Relaxed crystal structures

Ba3CS (C2/m), relaxed in r2SCAN:
{"group": "C2/m", "cell": {"a": 45.048, "b": 3.99, "c": 4.192, "beta": 92.6}, "sites": [["Ba", "4i", 0.0384, 0, 0.1254], ["Ba", "4i", 0.1219, 0, 0.6872], ["Ba", "4i", 0.2908, 0, 0.77], ["C", "4i", 0.4903, 0, 0.3843], ["S", "4i", 0.4069, 0, 0.8245]]}

Ba3CS (Pnma), relaxed in r2SCAN:
{"group": "Pbnm", "cell": {"a": 7.348, "b": 8.197, "c": 10.713}, "sites": [["S", "4c", 0.9581, 0.0946, 0.25], ["C", "4b", 0.5, 0, 0], ["Ba", "4c", 0.1422, 0.4397, 0.25], ["Ba", "8d", 0.6881, 0.312, 0.0653]]}

Ba2C (C2/m), relaxed in r2SCAN:
{"group": "C2/m", "cell": {"a": 7.501, "b": 3.972, "c": 8.112, "beta": 108.32}, "sites": [["Ba", "4i", 0.2686, 0, 0.7975], ["C", "2a", 0, 0, 0]]}

Ba3CS (C2/m), relaxed in r2SCAN:
{"group": "C2/m", "cell": {"a": 8, "b": 13.316, "c": 8.238, "beta": 111.38}, "sites": [["S", "4g", 0, 0.3324, 0], ["C", "4i", 0.9488, 0, 0.0441], ["Ba", "4i", 0.7382, 0, 0.2509], ["Ba", "8j", 0.2419, 0.1603, 0.2217]]}

Ba3CS (C2/m), relaxed in r2SCAN:
{"group": "C2/m", "cell": {"a": 7.991, "b": 4.494, "c": 90.603, "beta": 92.49}, "sites": [["Ba", "2a", 0, 0, 0], ["Ba", "4i", 0.3569, 0, 0.0409], ["Ba", "4i", 0.7138, 0, 0.0818], ["Ba", "4i", 0.0706, 0, 0.1227], ["Ba", "4i", 0.4236, 0, 0.1636], ["Ba", "4i", 0.6902, 0, 0.2059], ["Ba", "4i", 0.9597, 0, 0.2465], ["Ba", "4i", 0.3005, 0, 0.2916], ["Ba", "4i", 0.6405, 0, 0.3338], ["Ba", "4i", 0.9758, 0, 0.3741], ["Ba", "4i", 0.3163, 0, 0.416], ["Ba", "4i", 0.658, 0, 0.4578], ["Ba", "2c", 0, 0, 0.5], ["S", "4i", 0.6785, 0, 0.0204], ["S", "4i", 0.0354, 0, 0.0613], ["S", "4i", 0.3923, 0, 0.1022], ["S", "4i", 0.7494, 0, 0.1431], ["C", "4i", 0.1167, 0, 0.1806], ["C", "4i", 1.0028, 0, 0.1897], ["C", "4i", 0.3906, 0, 0.2241], ["C", "4i", 0.2654, 0, 0.2322]]}

Ba3CS (P4/nmm), relaxed in r2SCAN:
{"group": "P4/nmm", "origin": 2, "cell": {"a": 4.472, "c": 81.74}, "sites": [["Ba", "2c", 0.25, 0.25, 0.0198], ["Ba", "2c", 0.25, 0.25, 0.9408], ["Ba", "2c", 0.25, 0.25, 0.0989], ["Ba", "2c", 0.25, 0.25, 0.862], ["Ba", "2c", 0.25, 0.25, 0.1798], ["Ba", "2c", 0.25, 0.25, 0.7769], ["Ba", "2c", 0.25, 0.25, 0.267], ["Ba", "2c", 0.25, 0.25, 0.691], ["Ba", "2c", 0.25, 0.25, 0.3511], ["Ba", "2c", 0.25, 0.25, 0.6063], ["Ba", "2c", 0.25, 0.25, 0.4367], ["Ba", "2c", 0.25, 0.25, 0.5211], ["S", "2c", 0.25, 0.25, 0.9803], ["S", "2c", 0.25, 0.25, 0.0594], ["S", "2c", 0.25, 0.25, 0.9015], ["S", "2c", 0.25, 0.25, 0.1393], ["C", "2c", 0.25, 0.25, 0.8264], ["C", "2c", 0.25, 0.25, 0.811], ["C", "2c", 0.25, 0.25, 0.2168], ["C", "2c", 0.25, 0.25, 0.2322]]}

Ba3CS (R3m), relaxed in r2SCAN:
{"group": "R3m", "cell": {"a": 4.609, "c": 97.121}, "sites": [["Ba", "3a", 0, 0, 0], ["Ba", "3a", 0, 0, 0.0618], ["Ba", "3a", 0, 0, 0.174], ["Ba", "3a", 0, 0, 0.2915], ["Ba", "3a", 0, 0, 0.3641], ["Ba", "3a", 0, 0, 0.47], ["Ba", "3a", 0, 0, 0.5872], ["Ba", "3a", 0, 0, 0.7659], ["Ba", "3a", 0, 0, 0.8814], ["C", "3a", 0, 0, 0.6833], ["C", "3a", 0, 0, 0.697], ["C", "3a", 0, 0, 0.7108], ["S", "3a", 0, 0, 0.1184], ["S", "3a", 0, 0, 0.414], ["S", "3a", 0, 0, 0.823]]}

Ba3CS (I41/amd), relaxed in r2SCAN:
{"group": "I4_1/amd", "origin": 1, "cell": {"a": 6.231, "c": 42.517}, "sites": [["C", "8e", 0, 0, 0.0149], ["S", "8e", 0, 0, 0.3352], ["Ba", "8e", 0, 0, 0.0807], ["Ba", "8e", 0, 0, 0.2573], ["Ba", "8e", 0, 0, 0.4116]]}

Ba3CS (C2/m), relaxed in r2SCAN:
{"group": "C2/m", "cell": {"a": 7.972, "b": 4.497, "c": 135.692, "beta": 92.43}, "sites": [["Ba", "2a", 0, 0, 0], ["Ba", "4i", 0.3561, 0, 0.0273], ["Ba", "4i", 0.7123, 0, 0.0547], ["Ba", "4i", 0.0684, 0, 0.082], ["Ba", "4i", 0.4245, 0, 0.1093], ["Ba", "4i", 0.7806, 0, 0.1366], ["Ba", "4i", 0.1333, 0, 0.164], ["Ba", "4i", 0.4005, 0, 0.1929], ["Ba", "4i", 0.6635, 0, 0.2212], ["Ba", "4i", 0.9315, 0, 0.2484], ["Ba", "4i", 0.2737, 0, 0.2785], ["Ba", "4i", 0.6155, 0, 0.3066], ["Ba", "4i", 0.9528, 0, 0.334], ["Ba", "4i", 0.2945, 0, 0.3621], ["Ba", "4i", 0.6331, 0, 0.389], ["Ba", "4i", 0.9735, 0, 0.4161], ["Ba", "4i", 0.3158, 0, 0.4439], ["Ba", "4i", 0.6576, 0, 0.4718], ["Ba", "2c", 0, 0, 0.5], ["S", "4i", 0.6781, 0, 0.0137], ["S", "4i", 0.0342, 0, 0.041], ["S", "4i", 0.3903, 0, 0.0683], ["S", "4i", 0.7465, 0, 0.0957], ["S", "4i", 0.1026, 0, 0.123], ["S", "4i", 0.4587, 0, 0.1503], ["C", "4i", 0.8214, 0, 0.1751], ["C", "4i", 0.7164, 0, 0.1818], ["C", "4i", 0.0906, 0, 0.2043], ["C", "4i", 0.9767, 0, 0.2104], ["C", "4i", 0.3632, 0, 0.2334], ["C", "4i", 0.2381, 0, 0.2388]]}

BaC (C2/m), relaxed in r2SCAN:
{"group": "C2/m", "cell": {"a": 8.142, "b": 4.275, "c": 8.714, "beta": 113.78}, "sites": [["Ba", "4i", 0.726, 0, 0.2152], ["C", "4i", 0.9526, 0, 0.0434]]}

Ba3CS (P-1), relaxed in r2SCAN:
{"group": "P-1", "cell": {"a": 4.468, "b": 4.57, "c": 90.58, "alpha": 89.28, "beta": 88.65, "gamma": 60.77}, "sites": [["Ba", "1a", 0, 0, 0], ["Ba", "1g", 0, 0.5, 0.5], ["Ba", "2i", 0.0207, 0.3501, 0.7527], ["Ba", "2i", 0.028, 0.0946, 0.876], ["Ba", "2i", 0.0685, 0.4794, 0.3769], ["Ba", "2i", 0.25, 0.1447, 0.2096], ["Ba", "2i", 0.2873, 0.8476, 0.582], ["Ba", "2i", 0.3111, 0.6866, 0.7042], ["Ba", "2i", 0.315, 0.2708, 0.0826], ["Ba", "2i", 0.3352, 0.3607, 0.9584], ["Ba", "2i", 0.3564, 0.8262, 0.459], ["Ba", "2i", 0.3992, 0.4777, 0.8352], ["Ba", "2i", 0.4193, 0.8166, 0.3361], ["C", "2i", 0.0068, 0.3106, 0.6897], ["C", "2i", 0.1228, 0.4272, 0.3182], ["C", "2i", 0.3199, 0.7375, 0.7676], ["C", "2i", 0.4523, 0.4664, 0.7751], ["S", "2i", 0.0346, 0.4892, 0.4385], ["S", "2i", 0.2522, 0.8595, 0.6436], ["S", "2i", 0.3218, 0.8369, 0.5205], ["S", "2i", 0.391, 0.8153, 0.3974]]}

Ba3CS (P-1), relaxed in r2SCAN:
{"group": "P-1", "cell": {"a": 4.583, "b": 7.941, "c": 108.875, "alpha": 90.17, "beta": 90.19, "gamma": 90.63}, "sites": [["Ba", "1a", 0, 0, 0], ["Ba", "1e", 0.5, 0.5, 0], ["Ba", "2i", 0.005, 0.3347, 0.0338], ["Ba", "2i", 0.01, 0.669, 0.0676], ["Ba", "2i", 0.0151, 0.004, 0.1011], ["Ba", "2i", 0.0216, 0.329, 0.1354], ["Ba", "2i", 0.0222, 0.6652, 0.1603], ["Ba", "2i", 0.0264, 0.3554, 0.1912], ["Ba", "2i", 0.0351, 0.0078, 0.2241], ["Ba", "2i", 0.1603, 0.6319, 0.2577], ["Ba", "2i", 0.1759, 0.286, 0.2949], ["Ba", "2i", 0.1848, 0.927, 0.3288], ["Ba", "2i", 0.1968, 0.5892, 0.3631], ["Ba", "2i", 0.2075, 0.2469, 0.3971], ["Ba", "2i", 0.219, 0.9047, 0.4312], ["Ba", "2i", 0.2381, 0.5744, 0.4659], ["Ba", "2i", 0.2491, 0.25, 0.5004], ["Ba", "2i", 0.2665, 0.9236, 0.5346], ["Ba", "2i", 0.2801, 0.596, 0.5687], ["Ba", "2i", 0.2928, 0.2537, 0.6027], ["Ba", "2i", 0.3031, 0.9103, 0.6369], ["Ba", "2i", 0.3151, 0.5732, 0.6712], ["Ba", "2i", 0.3248, 0.2138, 0.7051], ["Ba", "2i", 0.337, 0.8693, 0.7423], ["Ba", "2i", 0.4666, 0.4946, 0.7754], ["Ba", "2i", 0.4723, 0.1693, 0.8096], ["Ba", "2i", 0.4782, 0.8346, 0.8344], ["Ba", "2i", 0.4796, 0.1464, 0.8653], ["Ba", "2i", 0.4849, 0.4945, 0.8983], ["Ba", "2i", 0.4899, 0.8295, 0.9324], ["Ba", "2i", 0.495, 0.165, 0.9662], ["C", "2i", 0.0062, 0.6487, 0.7608], ["C", "2i", 0.0194, 0.0125, 0.1503], ["C", "2i", 0.019, 0.9985, 0.1625], ["C", "2i", 0.0198, 0.9823, 0.1747], ["C", "2i", 0.1934, 0.289, 0.2457], ["C", "2i", 0.3114, 0.2108, 0.7544], ["C", "2i", 0.4782, 0.4864, 0.8245], ["C", "2i", 0.4801, 0.5015, 0.8366], ["C", "2i", 0.4808, 0.5189, 0.8488], ["C", "2i", 0.496, 0.8562, 0.239], ["S", "2i", 0.0025, 0.6675, 0.0169], ["S", "2i", 0.0075, 0.0028, 0.0507], ["S", "2i", 0.0126, 0.3388, 0.0846], ["S", "2i", 0.0172, 0.6744, 0.1189], ["S", "2i", 0.0242, 0.6734, 0.2082], ["S", "2i", 0.4755, 0.8218, 0.793], ["S", "2i", 0.4822, 0.8303, 0.8823], ["S", "2i", 0.4875, 0.1644, 0.9156], ["S", "2i", 0.4925, 0.4981, 0.9494], ["S", "2i", 0.4975, 0.8327, 0.9831]]}

Ba3CS (C2), relaxed in r2SCAN:
{"group": "C2", "cell": {"a": 7.923, "b": 4.537, "c": 89.853, "beta": 88.74}, "sites": [["Ba", "4c", -0.0389, 0, 0.1875], ["Ba", "4c", -0.0742, 0.9908, 0.3143], ["Ba", "4c", -0.0941, 0.9906, 0.3957], ["Ba", "4c", 0.0606, 0.1395, 0.9369], ["Ba", "4c", 0.1181, 0.6395, 0.0218], ["Ba", "4c", 0.1196, 0.9905, 0.5188], ["Ba", "4c", 0.0899, 0.6327, 0.1454], ["Ba", "4c", 0.2122, 0.4929, 0.7717], ["Ba", "4c", 0.1067, 0.4911, 0.2721], ["Ba", "4c", 0.0851, 0.4905, 0.3551], ["Ba", "4c", 0.0658, 0.4904, 0.4368], ["Ba", "4c", 0.2363, 0.6391, 0.8958], ["C", "4c", 0.0549, 0.1395, 0.9949], ["C", "4c", 0.069, 1.4905, 0.4962], ["C", "4c", 0.1947, 0.4797, 0.8281], ["C", "4c", 0.2562, 0.6578, 0.8373], ["S", "4c", 0.0745, 0.14, 0.8751], ["S", "4c", 0.1014, 0.6396, 0.0837], ["S", "4c", 0.1245, 0.4939, 0.2097], ["S", "4c", 0.2228, 0.6395, 0.9575]]}
